Relaxed structures from a DFT study of Fe in place of Ti at the 180° domain wall on (100) in tetragonal BaTiO3

They can include metastable forms and reference structures, such as a clean host or a free molecule. Learned potentials proposed many of the starting structures, and made any amorphous part.

The defect with the wall at one place (Ba36FeO108Ti35, charge -1, net moment 5 μB), relaxed in r2SCAN+rVV10:
180
Lattice="8.3186 0 0 0 7.8106 0 -0.0004 0 35.1627" pbc="T T T"
Ba 4.138 0.019 0.002
Ba 8.298 0.018 0.002
O 2.06 1.97 0.011
O 6.22 1.97 0.009
Ba 4.138 3.924 0.002
Ba 8.298 3.924 0.002
O 2.06 5.876 0.011
O 6.22 5.876 0.01
O 2.109 0.018 1.958
O 6.268 0.018 1.957
O 0.096 1.971 1.962
Ti 1.929 1.972 1.956
O 4.255 1.971 1.962
Ti 6.088 1.972 1.957
O 2.109 3.923 1.958
O 6.269 3.923 1.957
O 0.095 5.876 1.962
Ti 1.929 5.877 1.956
O 4.256 5.876 1.962
Ti 6.088 5.877 1.956
Ba 4.083 0.018 3.911
Ba 8.243 0.018 3.911
O 2.109 1.971 3.911
O 6.268 1.971 3.91
Ba 4.083 3.924 3.911
Ba 8.243 3.924 3.911
O 2.109 5.876 3.911
O 6.268 5.876 3.91
O 2.104 0.019 5.86
O 6.263 0.018 5.86
O 0.097 1.971 5.862
Ti 1.924 1.971 5.866
O 4.257 1.971 5.862
Ti 6.084 1.971 5.867
O 2.104 3.923 5.859
O 6.263 3.924 5.86
O 0.097 5.876 5.862
Ti 1.924 5.876 5.867
O 4.257 5.876 5.862
Ti 6.084 5.876 5.866
Ba 4.082 0.018 7.818
Ba 8.242 0.018 7.818
O 2.108 1.971 7.808
O 6.267 1.971 7.809
Ba 4.082 3.924 7.818
Ba 8.242 3.924 7.818
O 2.108 5.876 7.808
O 6.268 5.876 7.809
O 2.107 0.019 9.761
O 6.267 0.018 9.763
O 0.094 1.971 9.762
Ti 1.927 1.971 9.777
O 4.255 1.971 9.762
Ti 6.088 1.972 9.777
O 2.107 3.923 9.761
O 6.267 3.923 9.763
O 0.093 5.876 9.761
Ti 1.927 5.877 9.779
O 4.255 5.876 9.761
Ti 6.088 5.877 9.776
Ba 4.135 0.018 11.727
Ba 8.296 0.019 11.728
O 2.06 1.971 11.709
O 6.219 1.97 11.712
Ba 4.135 3.925 11.727
Ba 8.296 3.925 11.728
O 2.06 5.876 11.706
O 6.218 5.875 11.711
O 2.01 0.02 13.657
O 6.169 0.018 13.663
Ti 2.192 1.971 13.693
O 4.026 1.971 13.677
Ti 6.351 1.973 13.695
O 8.183 1.971 13.676
O 2.01 3.922 13.657
O 6.169 3.922 13.663
Ti 2.192 5.876 13.7
O 4.027 5.876 13.675
Ti 6.349 5.879 13.693
O 8.182 5.876 13.673
Ba 0.042 0.018 15.64
Ba 4.2 0.018 15.64
O 2.015 1.971 15.613
O 6.179 1.97 15.621
Ba 0.042 3.925 15.64
Ba 4.2 3.924 15.64
O 2.014 5.877 15.602
O 6.178 5.875 15.615
O 2.024 0.023 17.558
O 6.183 0.019 17.574
Ti 2.205 1.971 17.601
O 4.029 1.971 17.581
Ti 6.366 1.972 17.608
O 8.189 1.971 17.589
O 2.024 3.92 17.558
O 6.183 3.922 17.574
Ti 2.207 5.876 17.615
O 4.039 5.876 17.568
Ti 6.36 5.877 17.6
O 8.188 5.876 17.574
O 2.028 1.971 19.52
O 6.179 1.97 19.532
O 2.035 5.877 19.486
O 6.185 5.876 19.515
Ba 0.061 0 19.567
Ba 4.192 0.005 19.558
Ba 0.061 3.942 19.567
Ba 4.192 3.937 19.558
O 6.189 0.032 21.493
O 2.035 0.053 21.493
Ti 2.217 1.97 21.493
O 4.053 1.971 21.493
Ti 6.359 1.972 21.494
O 8.188 1.971 21.493
O 2.035 3.891 21.493
O 6.189 3.909 21.493
Fe 2.225 5.875 21.493
O 4.157 5.876 21.493
Ti 6.292 5.877 21.493
O 8.131 5.876 21.493
Ba 0.062 0 23.418
Ba 4.193 0.005 23.427
Ba 0.062 3.943 23.418
Ba 4.193 3.937 23.427
O 2.029 1.971 23.465
O 6.18 1.97 23.454
O 2.037 5.876 23.499
O 6.186 5.876 23.471
O 2.026 0.022 25.428
O 6.185 0.019 25.411
Ti 2.207 1.973 25.385
O 4.031 1.971 25.405
Ti 6.368 1.973 25.379
O 8.191 1.971 25.396
O 2.026 3.919 25.427
O 6.185 3.922 25.411
Ti 2.208 5.878 25.371
O 4.041 5.876 25.418
Ti 6.362 5.878 25.386
O 8.19 5.876 25.411
Ba 0.046 0.019 27.345
Ba 4.204 0.019 27.345
Ba 0.046 3.925 27.345
Ba 4.204 3.925 27.345
O 2.017 1.97 27.372
O 6.181 1.97 27.364
O 2.015 5.876 27.384
O 6.179 5.875 27.37
O 2.021 0.019 29.324
O 6.179 0.018 29.318
Ti 2.201 1.973 29.292
O 4.029 1.971 29.31
Ti 6.359 1.974 29.291
O 8.186 1.971 29.311
O 2.021 3.921 29.325
O 6.179 3.922 29.318
Ti 2.201 5.878 29.286
O 4.03 5.876 29.312
Ti 6.358 5.879 29.293
O 8.185 5.876 29.314
Ba 0.04 0.019 31.255
Ba 4.198 0.019 31.255
O 2.014 1.97 31.272
O 6.173 1.97 31.268
Ba 0.04 3.925 31.255
Ba 4.198 3.925 31.255
O 2.013 5.876 31.275
O 6.173 5.875 31.271
O 2.01 0.018 33.225
O 6.17 0.018 33.222
Ti 2.192 1.973 33.203
O 4.025 1.971 33.212
Ti 6.35 1.972 33.203
O 8.183 1.971 33.212
O 2.011 3.922 33.225
O 6.169 3.923 33.223
Ti 2.191 5.878 33.2
O 4.025 5.876 33.213
Ti 6.349 5.877 33.203
O 8.182 5.876 33.213

The defect with the wall at one place (Ba36FeO108Ti35, charge -1, net moment 5 μB), relaxed in r2SCAN+rVV10:
180
Lattice="8.3186 0 0 0 7.8106 0 -0.0004 0 35.1627" pbc="T T T"
Ba 4.152 0.019 0.004
Ba 8.313 0.019 0.004
Ba 4.152 3.925 0.004
Ba 8.313 3.925 0.004
O 2.119 0.02 1.933
O 6.279 0.019 1.94
O 2.119 3.922 1.933
O 6.279 3.923 1.94
O 0.103 1.971 1.953
Ti 1.937 1.973 1.97
O 4.265 1.971 1.953
Ti 6.097 1.972 1.971
O 0.102 5.877 1.951
Ti 1.937 5.878 1.976
O 4.266 5.877 1.95
Ti 6.099 5.877 1.969
Ba 4.087 0.018 3.917
Ba 8.247 0.019 3.917
O 2.113 1.971 3.889
O 6.269 1.972 3.898
Ba 4.087 3.925 3.917
Ba 8.247 3.924 3.917
O 2.115 5.877 3.878
O 6.27 5.877 3.892
O 2.105 0.023 5.834
O 2.105 3.921 5.834
O 0.089 5.877 5.844
O 6.264 0.021 5.851
O 0.1 1.972 5.857
Ti 1.924 1.971 5.878
O 4.259 1.972 5.866
Ti 6.082 1.971 5.884
O 6.264 3.923 5.851
Ti 1.922 5.877 5.892
O 4.259 5.877 5.851
Ti 6.087 5.876 5.876
Ba 4.067 0 7.844
Ba 8.256 0.006 7.835
O 2.101 1.972 7.797
O 6.268 1.971 7.808
Ba 4.068 3.943 7.844
Ba 8.256 3.937 7.835
O 2.093 5.877 7.763
O 6.263 5.876 7.791
O 6.258 0.031 9.769
O 2.093 0.053 9.77
O 0.076 1.971 9.769
Ti 1.911 1.972 9.77
O 4.259 1.972 9.769
Ti 6.088 1.973 9.77
O 2.093 3.891 9.769
O 6.258 3.909 9.769
Fe 1.904 5.877 9.771
O 4.317 5.877 9.77
Ti 6.156 5.879 9.769
O 8.29 5.876 9.77
Ba 4.067 0.001 11.695
Ba 8.255 0.006 11.704
O 2.1 1.972 11.742
O 6.267 1.97 11.73
Ba 4.067 3.944 11.695
Ba 8.254 3.938 11.704
O 6.262 5.875 11.748
O 2.092 5.877 11.776
Ti 1.92 5.876 13.648
O 2.102 0.023 13.704
O 6.262 0.018 13.688
O 0.097 1.971 13.681
Ti 1.922 1.971 13.662
O 4.256 1.971 13.673
Ti 6.08 1.975 13.655
O 2.102 3.921 13.704
O 6.262 3.92 13.688
O 0.087 5.876 13.695
O 4.257 5.877 13.688
Ti 6.085 5.881 13.662
Ba 4.082 0.019 15.621
Ba 8.243 0.019 15.621
O 2.111 1.972 15.649
O 6.267 1.97 15.64
Ba 4.082 3.926 15.621
Ba 8.243 3.924 15.621
O 6.268 5.875 15.647
O 2.113 5.877 15.66
O 2.108 0.021 17.601
O 6.267 0.018 17.595
O 0.1 1.971 17.587
Ti 1.928 1.971 17.569
O 4.261 1.972 17.587
Ti 6.088 1.973 17.568
O 2.107 3.923 17.601
O 6.267 3.922 17.595
O 0.098 5.877 17.589
Ti 1.928 5.876 17.562
O 4.262 5.877 17.59
Ti 6.089 5.878 17.57
Ba 4.089 0.019 19.532
Ba 8.249 0.019 19.531
O 2.114 1.971 19.549
O 6.273 1.971 19.545
Ba 4.089 3.925 19.532
Ba 8.249 3.925 19.531
O 6.274 5.876 19.547
O 2.115 5.877 19.552
O 2.118 0.019 21.502
O 6.278 0.019 21.5
O 0.104 1.971 21.489
Ti 1.937 1.973 21.479
O 4.264 1.971 21.489
Ti 6.097 1.972 21.479
O 2.118 3.923 21.502
O 6.278 3.924 21.5
O 0.103 5.877 21.489
Ti 1.937 5.878 21.476
O 4.265 5.877 21.489
Ti 6.098 5.877 21.48
Ba 4.149 0.019 23.441
Ba 8.31 0.019 23.441
O 2.069 1.971 23.45
O 6.228 1.971 23.449
Ba 4.15 3.925 23.441
Ba 8.31 3.925 23.442
O 6.228 5.876 23.449
O 2.069 5.876 23.451
O 2.02 0.018 25.398
O 6.179 0.018 25.397
Ti 2.2 1.973 25.396
O 4.033 1.971 25.402
Ti 6.359 1.973 25.396
O 8.192 1.971 25.402
O 2.02 3.923 25.398
O 6.179 3.923 25.397
Ti 2.2 5.878 25.395
O 4.034 5.877 25.402
Ti 6.359 5.879 25.396
O 8.192 5.877 25.402
Ba 0.046 0.02 27.35
Ba 4.205 0.02 27.35
O 2.02 1.97 27.35
O 6.179 1.97 27.35
Ba 0.046 3.925 27.35
Ba 4.205 3.925 27.35
O 2.02 5.876 27.35
O 6.179 5.875 27.35
O 2.025 0.018 29.299
O 6.184 0.017 29.299
Ti 2.205 1.974 29.306
O 4.032 1.971 29.301
Ti 6.364 1.975 29.306
O 8.191 1.971 29.301
O 2.025 3.923 29.299
O 6.184 3.922 29.299
Ti 2.205 5.879 29.306
O 4.032 5.877 29.301
Ti 6.363 5.88 29.305
O 8.19 5.877 29.301
O 2.021 1.97 31.247
O 6.18 1.97 31.249
O 2.021 5.876 31.247
O 6.18 5.876 31.248
Ba 0.047 0.02 31.257
Ba 4.205 0.02 31.257
Ba 0.047 3.925 31.257
Ba 4.205 3.925 31.257
O 2.022 0.018 33.2
O 6.181 0.018 33.202
Ti 2.201 1.973 33.216
O 4.035 1.972 33.201
Ti 6.36 1.973 33.216
O 8.193 1.972 33.201
O 2.022 3.923 33.2
O 6.181 3.924 33.202
Ti 2.202 5.879 33.219
O 4.036 5.877 33.201
Ti 6.36 5.878 33.215
O 8.193 5.877 33.201
O 2.069 1.971 35.149
O 2.069 5.876 35.145
O 6.228 1.971 35.152
O 6.229 5.876 35.15

The defect with the wall at one place (Ba36FeO108Ti35, charge -1, net moment 5 μB), relaxed in r2SCAN+rVV10:
180
Lattice="8.3186 0 0 0 7.8106 0 -0.0004 0 35.1627" pbc="T T T"
Ba 4.143 0.02 0.002
Ba 8.303 0.02 0.001
O 2.064 1.972 0.001
O 6.223 1.972 0.001
Ba 4.143 3.925 0.002
Ba 8.303 3.925 0.001
O 2.064 5.877 0.001
O 6.223 5.877 0.001
O 2.114 0.019 1.949
O 6.274 0.019 1.95
O 2.114 3.924 1.949
O 6.273 3.924 1.95
O 0.1 1.972 1.958
Ti 1.933 1.973 1.96
O 4.26 1.972 1.958
Ti 6.093 1.973 1.96
O 0.1 5.877 1.958
Ti 1.933 5.878 1.961
O 4.26 5.877 1.958
Ti 6.093 5.878 1.96
Ba 4.087 0.019 3.91
Ba 8.247 0.019 3.91
O 2.113 1.972 3.901
O 6.272 1.972 3.903
Ba 4.087 3.925 3.91
Ba 8.247 3.925 3.91
O 2.113 5.877 3.901
O 6.272 5.877 3.902
O 2.108 0.02 5.85
O 6.268 0.02 5.853
O 0.1 1.972 5.858
Ti 1.928 1.972 5.87
O 4.261 1.972 5.858
Ti 6.088 1.972 5.871
O 2.108 3.924 5.85
O 6.268 3.925 5.853
O 0.1 5.878 5.857
Ti 1.928 5.877 5.873
O 4.261 5.878 5.857
Ti 6.088 5.877 5.87
Ba 4.085 0.019 7.818
Ba 8.246 0.019 7.819
O 2.111 1.972 7.8
O 6.27 1.972 7.803
Ba 4.085 3.925 7.818
Ba 8.246 3.925 7.819
O 2.112 5.877 7.796
O 6.27 5.877 7.801
O 2.109 0.021 9.751
O 6.27 0.019 9.758
O 0.096 1.972 9.759
Ti 1.929 1.972 9.78
O 4.259 1.972 9.76
Ti 6.091 1.973 9.782
O 2.109 3.923 9.751
O 6.27 3.924 9.758
O 0.094 5.877 9.757
Ti 1.929 5.877 9.787
O 4.259 5.877 9.758
Ti 6.092 5.878 9.78
Ba 4.137 0.019 11.73
Ba 8.298 0.019 11.732
O 2.062 1.972 11.703
O 6.224 1.971 11.711
Ba 4.137 3.925 11.73
Ba 8.298 3.926 11.732
O 2.063 5.878 11.691
O 6.224 5.876 11.705
O 2.012 0.024 13.647
O 2.012 3.922 13.647
O 6.172 0.02 13.664
Ti 2.196 1.971 13.695
O 4.026 1.972 13.676
Ti 6.356 1.974 13.701
O 8.185 1.972 13.685
O 6.172 3.922 13.664
Ti 2.198 5.876 13.709
O 4.037 5.877 13.663
Ti 6.35 5.88 13.694
O 8.185 5.878 13.67
O 2.026 1.972 15.614
O 6.177 1.971 15.626
O 2.034 5.878 15.58
O 6.182 5.876 15.608
Ba 0.057 0.001 15.66
Ba 4.188 0.006 15.652
Ba 0.057 3.944 15.661
Ba 4.188 3.938 15.652
O 6.186 0.033 17.586
O 2.033 0.053 17.586
Ti 2.215 1.973 17.588
O 4.05 1.972 17.587
Ti 6.357 1.973 17.587
O 8.186 1.972 17.587
O 2.033 3.891 17.586
O 6.187 3.91 17.586
Fe 2.222 5.878 17.588
O 4.155 5.877 17.587
Ti 6.289 5.878 17.587
O 8.128 5.877 17.586
Ba 0.06 0.001 19.512
Ba 4.192 0.007 19.522
O 6.179 1.972 19.548
Ba 0.06 3.944 19.512
Ba 4.192 3.938 19.522
O 2.027 1.972 19.559
O 2.035 5.877 19.593
O 6.184 5.877 19.565
O 2.026 0.023 21.522
O 6.185 0.021 21.505
Ti 2.206 1.973 21.48
O 4.031 1.972 21.499
Ti 6.367 1.972 21.473
O 8.191 1.972 21.49
O 2.026 3.921 21.521
O 6.185 3.923 21.505
Ti 2.208 5.878 21.465
O 4.041 5.877 21.512
Ti 6.361 5.878 21.48
O 8.19 5.878 21.505
Ba 0.046 0.019 23.439
Ba 4.204 0.02 23.439
Ba 0.046 3.926 23.439
Ba 4.204 3.925 23.439
O 2.018 1.972 23.466
O 6.181 1.972 23.458
O 2.015 5.877 23.478
O 6.18 5.877 23.464
O 2.023 0.021 25.418
O 6.181 0.019 25.411
Ti 2.202 1.973 25.387
O 4.03 1.972 25.404
Ti 6.361 1.973 25.386
O 8.187 1.972 25.405
O 2.023 3.923 25.418
O 6.181 3.923 25.412
Ti 2.202 5.878 25.38
O 4.032 5.877 25.406
Ti 6.359 5.879 25.388
O 8.186 5.877 25.407
Ba 0.043 0.02 27.349
Ba 4.201 0.02 27.348
Ba 0.043 3.926 27.349
Ba 4.201 3.926 27.348
O 2.015 1.972 27.366
O 6.175 1.971 27.362
O 2.014 5.877 27.369
O 6.174 5.876 27.364
O 2.02 0.019 29.315
O 6.179 0.018 29.313
Ti 2.2 1.974 29.296
O 4.027 1.972 29.308
Ti 6.358 1.974 29.296
O 8.185 1.972 29.308
O 2.02 3.924 29.315
O 6.179 3.923 29.313
Ti 2.2 5.879 29.293
O 4.028 5.877 29.308
Ti 6.358 5.88 29.297
O 8.185 5.877 29.308
Ba 0.041 0.02 31.256
Ba 4.199 0.02 31.256
O 2.015 1.971 31.264
O 6.174 1.971 31.262
Ba 0.041 3.926 31.256
Ba 4.199 3.926 31.256
O 2.015 5.877 31.265
O 6.174 5.877 31.263
O 2.014 0.019 33.216
O 6.173 0.019 33.215
Ti 2.194 1.974 33.206
O 4.028 1.972 33.208
Ti 6.353 1.973 33.206
O 8.186 1.972 33.208
O 2.014 3.924 33.216
O 6.173 3.924 33.215
Ti 2.194 5.879 33.206
O 4.028 5.877 33.208
Ti 6.353 5.878 33.206
O 8.186 5.877 33.208

The defect with the wall at one place (Ba36FeO108Ti35, charge -1, net moment 5 μB), relaxed in r2SCAN+rVV10:
180
Lattice="8.3186 0 0 0 7.8106 0 -0.0004 0 35.1627" pbc="T T T"
Ba 4.146 0.02 0.002
Ba 8.305 0.02 0.001
O 2.066 1.971 0.001
O 6.226 1.972 0.001
Ba 4.146 3.925 0.002
Ba 8.305 3.925 0.001
O 2.066 5.877 0.001
O 6.225 5.877 0.001
O 2.117 0.019 1.95
O 2.117 3.924 1.95
O 6.276 0.019 1.95
O 0.103 1.972 1.958
Ti 1.936 1.973 1.96
O 4.263 1.972 1.958
Ti 6.096 1.973 1.961
O 6.276 3.924 1.95
O 0.103 5.877 1.958
Ti 1.936 5.878 1.961
O 4.263 5.877 1.958
Ti 6.096 5.878 1.96
Ba 4.091 0.019 3.911
Ba 8.251 0.019 3.911
O 2.116 1.972 3.902
O 6.276 1.972 3.903
Ba 4.091 3.925 3.911
Ba 8.251 3.925 3.911
O 2.117 5.877 3.901
O 6.276 5.877 3.903
O 2.112 0.02 5.851
O 6.272 0.02 5.853
O 0.105 1.972 5.858
Ti 1.932 1.972 5.871
O 4.265 1.972 5.859
Ti 6.093 1.971 5.871
O 2.112 3.924 5.851
O 6.272 3.925 5.853
O 0.104 5.877 5.858
Ti 1.932 5.877 5.873
O 4.266 5.877 5.858
Ti 6.093 5.877 5.87
Ba 4.09 0.019 7.819
Ba 8.251 0.019 7.819
O 2.117 1.972 7.8
O 6.277 1.972 7.803
Ba 4.09 3.925 7.819
Ba 8.251 3.925 7.819
O 2.118 5.878 7.797
O 6.277 5.877 7.802
O 2.111 0.021 9.749
O 2.111 3.923 9.749
O 6.272 0.019 9.755
O 0.102 1.972 9.762
Ti 1.93 1.972 9.781
O 4.266 1.972 9.762
Ti 6.092 1.973 9.782
O 6.271 3.923 9.755
O 0.102 5.877 9.761
Ti 1.931 5.877 9.787
O 4.266 5.877 9.759
Ti 6.093 5.878 9.78
Ba 4.088 0.021 11.727
Ba 8.25 0.018 11.73
O 2.112 1.973 11.7
O 6.273 1.971 11.708
Ba 4.088 3.925 11.727
Ba 8.25 3.926 11.73
O 2.117 5.878 11.689
O 6.275 5.876 11.703
O 2.111 0.025 13.648
O 2.111 3.921 13.648
O 6.274 0.019 13.665
O 0.098 1.972 13.672
Ti 1.927 1.971 13.69
O 4.265 1.972 13.668
Ti 6.093 1.975 13.694
O 6.274 3.922 13.665
O 0.097 5.877 13.662
Ti 1.935 5.876 13.703
O 4.263 5.877 13.654
Ti 6.096 5.88 13.687
Ba 4.124 0.007 15.647
O 2.07 1.973 15.609
O 6.227 1.971 15.622
Ba 4.124 3.938 15.647
O 2.086 5.878 15.575
O 6.224 5.876 15.605
Ba 8.31 0.001 15.66
Ba 8.31 3.943 15.66
O 6.175 0.033 17.582
O 2.02 0.053 17.581
Ti 2.204 1.972 17.587
O 4.045 1.972 17.587
Ti 6.347 1.973 17.586
O 8.182 1.972 17.59
O 2.02 3.892 17.581
O 6.175 3.909 17.582
Fe 2.208 5.877 17.587
O 4.153 5.877 17.585
Ti 6.276 5.878 17.585
O 8.123 5.877 17.589
Ba 0.054 0 19.511
Ba 4.185 0.006 19.52
O 6.175 1.971 19.548
Ba 0.054 3.945 19.511
Ba 4.185 3.938 19.52
O 2.024 1.972 19.558
O 2.033 5.878 19.592
O 6.18 5.877 19.565
O 2.021 0.023 21.52
O 6.181 0.021 21.505
Ti 2.202 1.973 21.479
O 4.027 1.972 21.498
Ti 6.364 1.972 21.472
O 8.187 1.972 21.489
O 2.021 3.921 21.52
O 6.181 3.923 21.505
Ti 2.204 5.878 21.465
O 4.037 5.877 21.511
Ti 6.358 5.878 21.478
O 8.187 5.878 21.504
Ba 0.043 0.019 23.438
Ba 4.201 0.02 23.438
Ba 0.043 3.926 23.438
Ba 4.201 3.926 23.438
O 2.015 1.972 23.466
O 6.178 1.972 23.458
O 2.013 5.877 23.477
O 6.177 5.877 23.464
O 2.021 0.021 25.417
O 6.179 0.019 25.411
Ti 2.2 1.973 25.386
O 4.028 1.972 25.404
Ti 6.359 1.974 25.384
O 8.185 1.972 25.404
O 2.021 3.923 25.417
O 6.179 3.923 25.411
Ti 2.2 5.879 25.38
O 4.029 5.877 25.405
Ti 6.358 5.879 25.386
O 8.184 5.877 25.407
Ba 0.042 0.02 27.348
Ba 4.2 0.02 27.348
Ba 0.042 3.926 27.348
Ba 4.2 3.926 27.348
O 2.014 1.971 27.365
O 6.174 1.971 27.362
O 2.014 5.877 27.369
O 6.173 5.876 27.364
O 2.02 0.019 29.315
O 6.178 0.018 29.313
Ti 2.199 1.974 29.296
O 4.027 1.972 29.308
Ti 6.358 1.975 29.295
O 8.185 1.972 29.307
O 2.02 3.924 29.315
O 6.178 3.923 29.313
Ti 2.199 5.879 29.293
O 4.027 5.877 29.308
Ti 6.357 5.88 29.296
O 8.184 5.877 29.308
Ba 0.041 0.02 31.255
Ba 4.2 0.02 31.255
O 2.015 1.971 31.263
O 6.175 1.971 31.262
Ba 0.041 3.926 31.255
Ba 4.2 3.926 31.255
O 2.015 5.877 31.264
O 6.174 5.876 31.263
O 2.015 0.019 33.216
O 6.174 0.019 33.215
Ti 2.196 1.974 33.206
O 4.029 1.972 33.208
Ti 6.354 1.973 33.206
O 8.188 1.972 33.208
O 2.015 3.924 33.216
O 6.174 3.924 33.215
Ti 2.196 5.879 33.206
O 4.029 5.877 33.208
Ti 6.354 5.878 33.206
O 8.187 5.877 33.208

The defect with the wall at one place (Ba36FeO108Ti35, charge -1, net moment 5 μB), relaxed in r2SCAN+rVV10:
180
Lattice="8.3186 0 0 0 7.8106 0 -0.0004 0 35.1627" pbc="T T T"
Ba 4.144 0.02 0.002
Ba 8.304 0.02 0.002
O 2.065 1.971 0.003
O 6.224 1.972 0.002
Ba 4.144 3.925 0.002
Ba 8.304 3.925 0.002
O 2.065 5.877 0.003
O 6.224 5.877 0.003
O 2.116 0.019 1.951
O 6.275 0.019 1.951
O 0.102 1.972 1.959
Ti 1.935 1.973 1.96
O 4.262 1.972 1.959
Ti 6.095 1.973 1.961
O 2.116 3.924 1.951
O 6.275 3.924 1.951
O 0.102 5.877 1.959
Ti 1.935 5.878 1.961
O 4.262 5.877 1.959
Ti 6.095 5.878 1.96
Ba 4.09 0.019 3.911
Ba 8.25 0.019 3.911
O 2.116 1.972 3.903
O 6.275 1.972 3.904
Ba 4.09 3.925 3.911
Ba 8.25 3.925 3.911
O 2.116 5.877 3.902
O 6.275 5.877 3.904
O 2.111 0.02 5.852
O 6.271 0.02 5.854
O 0.104 1.972 5.859
Ti 1.931 1.972 5.871
O 4.265 1.972 5.859
Ti 6.092 1.972 5.871
O 2.111 3.924 5.852
O 6.271 3.924 5.854
O 0.104 5.877 5.859
Ti 1.932 5.877 5.873
O 4.266 5.877 5.858
Ti 6.092 5.877 5.87
Ba 4.089 0.019 7.818
Ba 8.25 0.019 7.819
O 2.117 1.972 7.801
O 6.276 1.972 7.804
Ba 4.089 3.925 7.818
Ba 8.25 3.925 7.819
O 2.118 5.878 7.798
O 6.277 5.877 7.803
O 2.11 0.021 9.749
O 2.11 3.923 9.749
O 6.27 0.019 9.755
O 0.103 1.972 9.762
Ti 1.931 1.972 9.78
O 4.265 1.972 9.762
Ti 6.091 1.973 9.782
O 6.27 3.923 9.755
O 0.102 5.877 9.761
Ti 1.931 5.877 9.787
O 4.265 5.877 9.76
Ti 6.092 5.878 9.78
Ba 4.087 0.019 11.728
Ba 8.248 0.019 11.729
O 2.116 1.973 11.701
O 6.271 1.971 11.709
Ba 4.087 3.926 11.728
Ba 8.248 3.925 11.729
O 2.118 5.878 11.689
O 6.272 5.876 11.703
O 2.109 0.024 13.646
O 2.109 3.922 13.646
O 6.269 0.019 13.663
O 0.104 1.972 13.668
Ti 1.928 1.971 13.688
O 4.263 1.972 13.677
Ti 6.086 1.975 13.694
O 6.269 3.922 13.663
O 0.094 5.877 13.655
Ti 1.926 5.876 13.701
O 4.263 5.877 13.662
Ti 6.092 5.88 13.688
Ba 8.264 0.006 15.647
O 2.106 1.973 15.608
O 6.274 1.971 15.619
Ba 8.263 3.938 15.647
O 2.097 5.878 15.575
O 6.269 5.876 15.602
Ba 4.076 0.001 15.656
Ba 4.076 3.945 15.656
O 6.274 0.033 17.584
O 2.11 0.053 17.585
O 0.085 1.972 17.58
Ti 1.926 1.972 17.58
O 4.267 1.972 17.576
Ti 6.103 1.974 17.58
O 2.11 3.891 17.585
O 6.274 3.909 17.585
Fe 1.924 5.878 17.58
O 4.325 5.877 17.578
Ti 6.174 5.88 17.582
O 8.295 5.877 17.582
Ba 0.007 0.006 19.52
Ba 4.139 0.002 19.507
O 6.223 1.971 19.545
Ba 0.007 3.939 19.52
Ba 4.139 3.943 19.507
O 2.06 1.972 19.557
O 2.045 5.877 19.591
O 6.224 5.877 19.562
O 2.02 0.024 21.519
O 6.175 0.02 21.501
Ti 2.204 1.973 21.477
O 4.032 1.972 21.495
Ti 6.357 1.973 21.473
O 8.185 1.972 21.499
O 2.02 3.92 21.519
O 6.175 3.923 21.501
Ti 2.196 5.878 21.464
O 4.034 5.877 21.505
Ti 6.353 5.878 21.48
O 8.185 5.877 21.513
Ba 0.043 0.02 23.439
Ba 4.199 0.019 23.437
Ba 0.043 3.925 23.439
Ba 4.199 3.926 23.437
O 2.019 1.972 23.466
O 6.176 1.972 23.459
O 2.014 5.877 23.478
O 6.174 5.877 23.464
O 2.02 0.021 25.418
O 6.178 0.019 25.412
Ti 2.201 1.973 25.386
O 4.028 1.972 25.405
Ti 6.357 1.974 25.385
O 8.184 1.972 25.404
O 2.02 3.923 25.418
O 6.178 3.923 25.412
Ti 2.2 5.879 25.38
O 4.029 5.877 25.407
Ti 6.356 5.879 25.387
O 8.183 5.877 25.407
Ba 0.041 0.02 27.348
Ba 4.199 0.02 27.348
Ba 0.041 3.926 27.348
Ba 4.199 3.926 27.348
O 2.014 1.971 27.367
O 6.173 1.971 27.364
O 2.012 5.877 27.37
O 6.172 5.876 27.365
O 2.019 0.019 29.316
O 6.178 0.018 29.314
Ti 2.198 1.974 29.296
O 4.026 1.972 29.308
Ti 6.357 1.975 29.296
O 8.184 1.972 29.308
O 2.019 3.923 29.316
O 6.178 3.923 29.314
Ti 2.198 5.879 29.294
O 4.026 5.877 29.309
Ti 6.357 5.88 29.296
O 8.184 5.877 29.309
Ba 0.04 0.02 31.256
Ba 4.199 0.02 31.256
O 2.014 1.971 31.265
O 6.174 1.971 31.264
Ba 0.04 3.926 31.256
Ba 4.199 3.926 31.256
O 2.014 5.877 31.266
O 6.174 5.877 31.264
O 2.014 0.019 33.217
O 6.173 0.019 33.217
Ti 2.195 1.974 33.206
O 4.028 1.972 33.209
Ti 6.354 1.973 33.206
O 8.187 1.972 33.209
O 2.014 3.924 33.217
O 6.173 3.924 33.217
Ti 2.194 5.879 33.206
O 4.028 5.877 33.209
Ti 6.353 5.878 33.206
O 8.186 5.877 33.209
